Relaxed structures from a DFT study of C on Cl's site in free-standing monolayer ZrNCl (β)

They can include metastable forms and reference structures, such as a clean host or a free molecule. Learned potentials proposed many of the starting structures, and made any amorphous part.

A slab (CCl53N54Zr54, net moment 1 μB), relaxed in rev-vdW-DF2:
162
Lattice="16.242 9.3773 0 -16.242 9.3773 0 0 0 22" pbc="T T F"
Cl -3.588 2.082 7.883
Cl 0.024 2.07 7.919
Cl 3.566 2.067 7.936
Cl -9.029 5.233 7.879
Cl -5.404 5.204 7.879
Cl -1.792 5.192 7.883
Cl 1.808 5.204 7.885
Cl 5.408 5.196 7.869
Cl -7.241 8.328 7.879
Cl -3.616 8.319 7.865
Cl -0.001 8.344 7.856
Cl 7.221 8.341 7.852
Cl 10.82 8.332 7.856
Cl -14.444 8.382 7.936
Cl -10.89 8.371 7.929
Cl 3.614 8.355 7.851
Cl -9.051 11.444 7.887
Cl -5.431 11.441 7.859
Cl -1.809 11.456 7.852
Cl 1.811 11.479 7.857
Cl 5.423 11.486 7.859
Cl 9.034 11.475 7.865
Cl -7.231 14.572 7.857
Cl -3.624 14.573 7.851
Cl 0.009 14.599 7.869
Cl 3.61 14.619 7.887
Cl -1.798 17.712 7.885
Zr -7.21 4.174 9.682
Zr -3.592 4.157 9.693
Zr 0.011 4.2 9.697
Zr 3.634 4.192 9.695
Zr -12.651 7.32 9.737
Zr -9.033 7.299 9.699
Zr -5.415 7.282 9.682
Zr -1.808 7.302 9.672
Zr 1.813 7.321 9.667
Zr 5.425 7.313 9.657
Zr 9.016 7.29 9.662
Zr -10.86 10.422 9.737
Zr -7.233 10.407 9.68
Zr -3.622 10.408 9.663
Zr -0.001 10.427 9.662
Zr 3.617 10.438 9.66
Zr 7.222 10.436 9.663
Zr 10.819 10.417 9.672
Zr 14.415 10.394 9.697
Zr -9.023 13.537 9.676
Zr -5.426 13.529 9.66
Zr -1.816 13.526 9.657
Zr 1.812 13.549 9.676
Zr 5.417 13.564 9.68
Zr -0.008 16.638 9.695
Zr -3.63 16.65 9.668
Zr 1.761 1.067 9.767
N -5.398 3.128 10.135
N -3.603 6.237 10.134
N 7.216 6.248 10.116
N -7.222 6.253 10.139
N 0.004 6.29 10.126
N 3.62 6.289 10.112
N -5.423 9.362 10.126
N -1.808 9.383 10.117
N 1.81 9.402 10.113
N 5.421 9.398 10.111
N 9.016 9.377 10.117
N 12.601 9.355 10.126
N -10.824 12.495 10.147
N -7.226 12.489 10.123
N -3.624 12.487 10.111
N 0.002 12.507 10.116
N 3.618 12.517 10.123
N 7.227 12.518 10.126
N -5.433 15.612 10.113
N -1.832 15.602 10.112
N 1.814 15.63 10.147
N -1.763 3.102 10.153
N 1.803 3.151 10.179
N -10.838 6.266 10.151
N -9.041 9.378 10.151
N 16.219 9.366 10.179
N -12.707 9.421 10.252
N -1.82 7.31 11.848
N 1.819 7.325 11.84
N 5.441 7.328 11.83
N 9.02 7.295 11.835
N -3.62 10.407 11.836
N -0.003 10.421 11.835
N 3.617 10.431 11.834
N 7.224 10.434 11.836
N 10.806 10.424 11.848
N -9.008 13.549 11.848
N -5.42 13.533 11.834
N -1.821 13.504 11.83
N 1.808 13.53 11.848
N -3.63 16.643 11.84
N -3.572 4.146 11.856
N -7.203 4.166 11.852
N -0.017 4.262 11.877
N 3.708 4.259 11.852
N -12.626 7.29 11.895
N -9.018 7.29 11.869
N -5.404 7.281 11.852
N -10.821 10.415 11.895
N -7.217 10.411 11.85
N 14.347 10.387 11.877
N 5.423 13.548 11.85
N -0.03 16.539 11.852
N 1.729 1.086 12.116
Zr -5.399 3.125 12.305
Zr -1.762 3.101 12.283
Zr 5.434 3.141 12.329
Zr 1.827 3.343 12.334
Zr -10.824 6.249 12.322
Zr -7.212 6.248 12.31
Zr -3.601 6.239 12.305
Zr -0.006 6.323 12.306
Zr 3.649 6.314 12.294
Zr 7.225 6.256 12.292
Zr 12.568 9.347 12.307
Zr -9.019 9.376 12.322
Zr -5.416 9.365 12.3
Zr -1.812 9.389 12.294
Zr 1.811 9.4 12.289
Zr 5.424 9.401 12.289
Zr 9.009 9.377 12.294
Zr -7.217 12.495 12.3
Zr -3.625 12.483 12.289
Zr -0.001 12.496 12.292
Zr 3.617 12.506 12.3
Zr 7.228 12.511 12.3
Zr -5.43 15.612 12.289
Zr -1.839 15.564 12.294
Zr 1.801 15.604 12.329
Zr -0.178 18.627 12.335
Zr -12.62 9.37 12.401
C 0.848 1.594 13.086
Cl -3.584 2.074 14.124
Cl 3.685 2.143 14.148
Cl -9.01 5.201 14.118
Cl -5.396 5.199 14.11
Cl -1.784 5.192 14.124
Cl 1.821 5.293 14.135
Cl 5.452 5.26 14.123
Cl -10.816 8.329 14.149
Cl -7.204 8.328 14.118
Cl -3.607 8.332 14.108
Cl 10.801 8.322 14.111
Cl -0.002 8.365 14.111
Cl 3.627 8.368 14.104
Cl 7.225 8.35 14.1
Cl -1.814 11.448 14.1
Cl -8.992 11.47 14.123
Cl -5.411 11.452 14.105
Cl 1.807 11.454 14.103
Cl 5.423 11.463 14.105
Cl 9.028 11.461 14.108
Cl -0.024 14.529 14.123
Cl -7.212 14.589 14.103
Cl -3.629 14.555 14.104
Cl 3.618 14.555 14.123
Cl 1.792 17.618 14.148
Cl -1.867 17.656 14.135

A slab (CCl53N54Zr54, charge -1), relaxed in rev-vdW-DF2:
162
Lattice="16.242 9.3773 0 -16.242 9.3773 0 0 0 22" pbc="T T F"
Cl 10.791 8.317 7.842
Cl -0.002 8.377 7.842
Cl 3.625 8.383 7.838
Cl 7.22 8.35 7.847
Cl -1.817 11.453 7.847
Cl -3.642 14.55 7.838
Cl -3.581 2.081 7.9
Cl 0.026 2.068 7.924
Cl 3.574 2.075 7.934
Cl -9.021 5.24 7.897
Cl -5.397 5.199 7.909
Cl -1.788 5.187 7.899
Cl 1.816 5.236 7.866
Cl 5.425 5.208 7.853
Cl -7.244 8.318 7.897
Cl -3.622 8.31 7.875
Cl -14.447 8.37 7.934
Cl -10.887 8.37 7.938
Cl -9.046 11.431 7.888
Cl -5.439 11.419 7.863
Cl 1.821 11.494 7.85
Cl 5.438 11.504 7.863
Cl 9.039 11.485 7.875
Cl -7.238 14.556 7.85
Cl 0.007 14.579 7.853
Cl 3.624 14.622 7.888
Cl -1.822 17.689 7.866
Zr -7.186 4.175 9.716
Zr 0.029 4.219 9.695
Zr 3.652 4.21 9.685
Zr -9.036 7.301 9.726
Zr -5.404 7.262 9.716
Zr -1.807 7.31 9.684
Zr 1.819 7.346 9.66
Zr 5.431 7.325 9.656
Zr 9.009 7.288 9.666
Zr -7.242 10.39 9.699
Zr -3.631 10.398 9.678
Zr -0.002 10.435 9.666
Zr 7.226 10.448 9.678
Zr 10.812 10.413 9.684
Zr 14.407 10.368 9.696
Zr 3.626 10.454 9.664
Zr -9.022 13.53 9.678
Zr -5.436 13.514 9.664
Zr -1.824 13.515 9.656
Zr 1.818 13.551 9.678
Zr 5.428 13.58 9.699
Zr -3.648 16.632 9.66
Zr -0.016 16.613 9.685
Zr 1.718 1.091 9.8
Zr -3.547 4.132 9.764
Zr -12.662 7.337 9.751
Zr -10.88 10.423 9.751
N 7.214 6.245 10.114
N 0.01 6.336 10.108
N 3.627 6.315 10.099
N -5.428 9.346 10.146
N 12.565 9.326 10.109
N -1.811 9.395 10.124
N 1.816 9.429 10.109
N 5.426 9.411 10.114
N 9.004 9.374 10.125
N -10.814 12.497 10.142
N -7.23 12.472 10.13
N -3.632 12.476 10.114
N 0.003 12.511 10.114
N 3.631 12.528 10.13
N 7.239 12.531 10.146
N -5.453 15.593 10.109
N -1.851 15.582 10.099
N 1.817 15.619 10.142
N -5.377 3.119 10.159
N -1.702 3.067 10.174
N 1.839 3.193 10.157
N -3.585 6.223 10.159
N -10.845 6.279 10.169
N -7.222 6.254 10.166
N -12.73 9.433 10.245
N -9.056 9.378 10.169
N -0.041 18.691 10.157
N 3.736 4.288 11.837
N 0.027 4.357 11.849
N 5.453 7.343 11.832
N 9.015 7.292 11.84
N 1.84 7.355 11.834
N 14.286 10.302 11.85
N -0.003 10.427 11.84
N 3.625 10.444 11.84
N -5.428 13.519 11.84
N -1.828 13.486 11.831
N -0.041 16.501 11.837
N -3.645 16.609 11.834
N -3.521 4.117 11.89
N -7.18 4.163 11.882
N -9.022 7.293 11.895
N -5.391 7.263 11.882
N -1.821 7.325 11.862
N -10.845 10.435 11.908
N -7.226 10.397 11.87
N -3.629 10.4 11.852
N 7.225 10.446 11.852
N 10.792 10.417 11.863
N -9.002 13.549 11.852
N 1.812 13.525 11.852
N 5.43 13.562 11.87
N 3.588 16.678 11.908
N 1.703 1.101 12.104
Zr -1.534 2.969 12.32
Zr -5.346 3.122 12.325
Zr 5.428 3.151 12.326
Zr 1.816 3.379 12.307
Zr -7.204 6.243 12.334
Zr -3.572 6.194 12.325
Zr -10.842 6.269 12.335
Zr 3.658 6.329 12.285
Zr 7.223 6.255 12.292
Zr 0.008 6.367 12.304
Zr -5.419 9.347 12.318
Zr 12.537 9.313 12.304
Zr -9.046 9.381 12.335
Zr -1.814 9.392 12.304
Zr 1.818 9.417 12.289
Zr 5.428 9.412 12.295
Zr 9.006 9.378 12.304
Zr -7.223 12.483 12.307
Zr -3.632 12.473 12.295
Zr 0 12.498 12.292
Zr 3.624 12.517 12.307
Zr 7.243 12.523 12.318
Zr -1.848 15.547 12.285
Zr -5.442 15.597 12.289
Zr 1.79 15.604 12.326
Zr -0.214 18.618 12.307
Zr -12.693 9.412 12.402
C 0.592 1.742 12.821
Cl 3.616 2.174 14.15
Cl -9.011 5.206 14.144
Cl -5.375 5.187 14.143
Cl -1.721 5.167 14.132
Cl 1.851 5.321 14.132
Cl 5.458 5.27 14.134
Cl -7.21 8.326 14.144
Cl -3.597 8.329 14.132
Cl 10.787 8.296 14.13
Cl 0.013 8.39 14.13
Cl 3.638 8.383 14.113
Cl 7.224 8.351 14.115
Cl -5.417 11.446 14.124
Cl -1.816 11.449 14.114
Cl 12.711 11.409 14.132
Cl -9.006 11.475 14.141
Cl 1.811 11.462 14.116
Cl 5.426 11.471 14.124
Cl 9.035 11.454 14.132
Cl -3.636 14.539 14.113
Cl -0.031 14.519 14.134
Cl -7.216 14.581 14.116
Cl 3.606 14.565 14.141
Cl -1.878 17.617 14.131
Cl 1.729 17.662 14.149
Cl -10.85 8.348 14.162

A slab (CCl53N54Zr54, charge -2, net moment 1 μB), relaxed in rev-vdW-DF2:
162
Lattice="16.242 9.3773 0 -16.242 9.3773 0 0 0 22" pbc="T T F"
Cl 10.78 8.308 7.849
Cl 0 8.39 7.849
Cl -0.003 2.085 7.854
Cl -9.007 5.201 7.876
Cl -5.402 5.203 7.889
Cl -1.806 5.213 7.883
Cl 1.811 5.228 7.872
Cl 5.41 5.206 7.879
Cl -14.427 8.33 7.882
Cl -10.797 8.318 7.868
Cl -7.202 8.325 7.876
Cl -3.61 8.344 7.871
Cl 7.199 8.33 7.869
Cl 3.612 8.356 7.865
Cl -9.016 11.449 7.874
Cl -12.623 11.455 7.882
Cl -5.417 11.455 7.873
Cl -1.809 11.481 7.87
Cl 1.811 11.487 7.87
Cl 5.418 11.467 7.873
Cl 9.015 11.458 7.871
Cl 12.629 11.46 7.882
Cl -7.238 14.568 7.869
Cl -3.625 14.575 7.865
Cl 0.001 14.592 7.879
Cl 3.623 14.587 7.874
Cl -1.818 17.698 7.872
Zr 1.801 1.044 9.714
Zr -3.569 4.144 9.746
Zr -7.196 4.158 9.705
Zr 0.011 4.184 9.693
Zr 3.583 4.154 9.729
Zr 7.2 4.155 9.7
Zr -12.621 7.294 9.699
Zr -9.008 7.285 9.701
Zr -5.394 7.278 9.705
Zr -1.802 7.313 9.688
Zr 1.806 7.319 9.684
Zr 5.399 7.286 9.697
Zr 9.004 7.282 9.691
Zr 12.611 7.279 9.683
Zr -10.823 10.409 9.699
Zr -7.214 10.407 9.7
Zr -3.609 10.427 9.698
Zr 0 10.441 9.692
Zr 3.61 10.435 9.695
Zr 7.212 10.415 9.697
Zr 10.812 10.407 9.688
Zr 14.429 10.401 9.693
Zr -5.428 13.536 9.695
Zr 5.427 13.547 9.7
Zr -1.806 13.562 9.697
Zr 1.806 13.568 9.7
Zr -0.002 16.701 9.729
N -0.003 0.026 10.14
N 1.781 3.115 10.139
N -10.808 6.244 10.144
N -7.203 6.243 10.147
N -3.592 6.247 10.144
N 7.203 6.241 10.14
N 10.8 6.233 10.134
N 0.003 6.327 10.106
N 3.599 6.259 10.136
N 12.568 9.337 10.106
N -12.595 9.356 10.131
N -9.007 9.364 10.144
N -5.405 9.369 10.146
N -1.804 9.405 10.137
N 1.806 9.411 10.134
N 5.405 9.378 10.142
N 8.999 9.363 10.136
N -10.834 12.491 10.142
N -7.229 12.491 10.144
N -3.614 12.51 10.142
N 0.001 12.522 10.141
N 3.615 12.518 10.144
N 7.23 12.5 10.146
N 10.841 12.491 10.144
N -1.816 15.634 10.136
N 1.811 15.64 10.143
N -1.754 3.096 10.162
N 0.009 4.313 11.809
N 14.316 10.338 11.809
N -7.205 4.161 11.874
N -3.603 4.164 11.879
N 3.625 4.184 11.872
N -9.007 7.284 11.872
N -5.401 7.285 11.874
N -1.818 7.325 11.863
N 1.823 7.332 11.858
N 5.41 7.295 11.867
N 9.007 7.284 11.864
N -14.342 10.364 11.851
N -10.799 10.417 11.87
N -7.209 10.411 11.872
N -3.613 10.427 11.87
N 0 10.438 11.864
N 3.614 10.434 11.868
N 7.21 10.418 11.869
N 10.793 10.415 11.862
N -9.029 13.539 11.87
N -5.425 13.534 11.868
N -1.808 13.548 11.868
N 5.426 13.54 11.872
N 1.807 13.553 11.87
N -3.634 16.636 11.858
N 3.626 16.647 11.87
N -0.007 16.65 11.872
Zr -5.374 3.125 12.318
Zr 5.385 3.129 12.319
Zr -10.82 6.248 12.319
Zr -7.201 6.241 12.319
Zr -3.589 6.217 12.318
Zr 3.599 6.235 12.313
Zr 7.205 6.243 12.313
Zr 0.003 6.301 12.298
Zr 12.591 9.35 12.297
Zr -12.609 9.364 12.326
Zr -9.016 9.372 12.319
Zr -5.404 9.367 12.319
Zr -1.805 9.389 12.314
Zr 1.807 9.393 12.312
Zr 5.407 9.375 12.315
Zr 9.013 9.371 12.314
Zr -7.229 12.495 12.317
Zr -3.611 12.511 12.316
Zr 0 12.52 12.314
Zr 3.611 12.516 12.318
Zr 7.232 12.5 12.319
Zr -5.427 15.619 12.312
Zr -1.795 15.646 12.313
Zr 1.788 15.653 12.32
Zr -0.029 0.142 12.399
Zr -1.617 3.017 12.384
Zr 1.668 3.081 12.398
C 0.076 2.04 13.452
Cl -1.772 5.204 14.137
Cl 1.797 5.235 14.14
Cl 5.423 5.22 14.148
Cl -7.205 8.33 14.142
Cl -3.605 8.344 14.143
Cl 7.209 8.334 14.138
Cl 10.794 8.313 14.141
Cl 14.411 8.328 14.14
Cl 0.002 8.376 14.142
Cl 3.612 8.353 14.139
Cl 12.653 11.436 14.136
Cl -12.617 11.455 14.144
Cl -9.009 11.456 14.143
Cl -5.413 11.459 14.14
Cl -1.808 11.47 14.138
Cl 1.808 11.472 14.138
Cl 5.416 11.462 14.14
Cl 9.018 11.453 14.142
Cl -7.227 14.579 14.138
Cl -3.623 14.576 14.139
Cl -0.004 14.574 14.148
Cl 3.621 14.578 14.143
Cl 7.23 14.578 14.142
Cl 1.818 17.703 14.145
Cl -5.411 5.208 14.151
Cl -10.796 8.317 14.151
